Crystal record: Y4P2Te3 (P-6m2)

Y4P2Te3 was modelled from Y4P2S3 (P-6m2; itself a randomly generated crystal) by replacing S by Te.

r2SCAN: meta-GGA DFT (VASP), gave the structure
LDA: plane-wave DFT (GPAW), relaxed for itself
MACE-MPA-0: machine-learned potential, relaxed for itself

Computing times, on virtual CPUs of a shared server
Method | k-points | One run
r2SCAN (VASP) | 4×4×6 | not given
r2SCAN (GPAW) | 4×4×6 | 5.4 min on 4 CPUs
LDA (GPAW) | 4×4×6 | 3.9 min on 2 CPUs
rSCAN (VASP) | 4×4×6 | not given
MACE-MPA-0 | n/a | under 1 s on 1 CPU
One run is the wall time to compute the 9-atom cell from scratch, at fixed geometry with those k-points, plus any analysis of its bands, orbitals and charges, which differs between methods.

A machine-learned potential finds that this structure, once disturbed, distorts and gains at least 337 meV per atom. The formation energy's elemental references include orthorhombic P.

The crystal is hexagonal (P-6m2). Its primitive cell in POSCAR format:
Y4P2Te3
1.0
8.9997 0 0
-4.4999 7.794 0
0 0 3.9704
P Te Y
2 3 4
Direct
0 0 0
0.6667 0.3333 0
0.6114 0.8057 0.5
0.1943 0.3886 0.5
0.1943 0.8057 0.5
0.8252 0.1748 0.5
0.3333 0.6667 0
0.8252 0.6504 0.5
0.3496 0.1748 0.5

Property | Method and value
Formation energy (eV/atom) | r2SCAN gives −1.082, LDA gives −0.916, MACE-MPA-0 gives −0.872
Volume per atom (Å³) | r2SCAN gives 30.94, LDA gives 28.37, MACE-MPA-0 gives 30.82

It has no band gap in r2SCAN.

At 0 K, MACE-MPA-0 finds it unstable, with imaginary vibration at the zone centre (down to 67i cm⁻¹).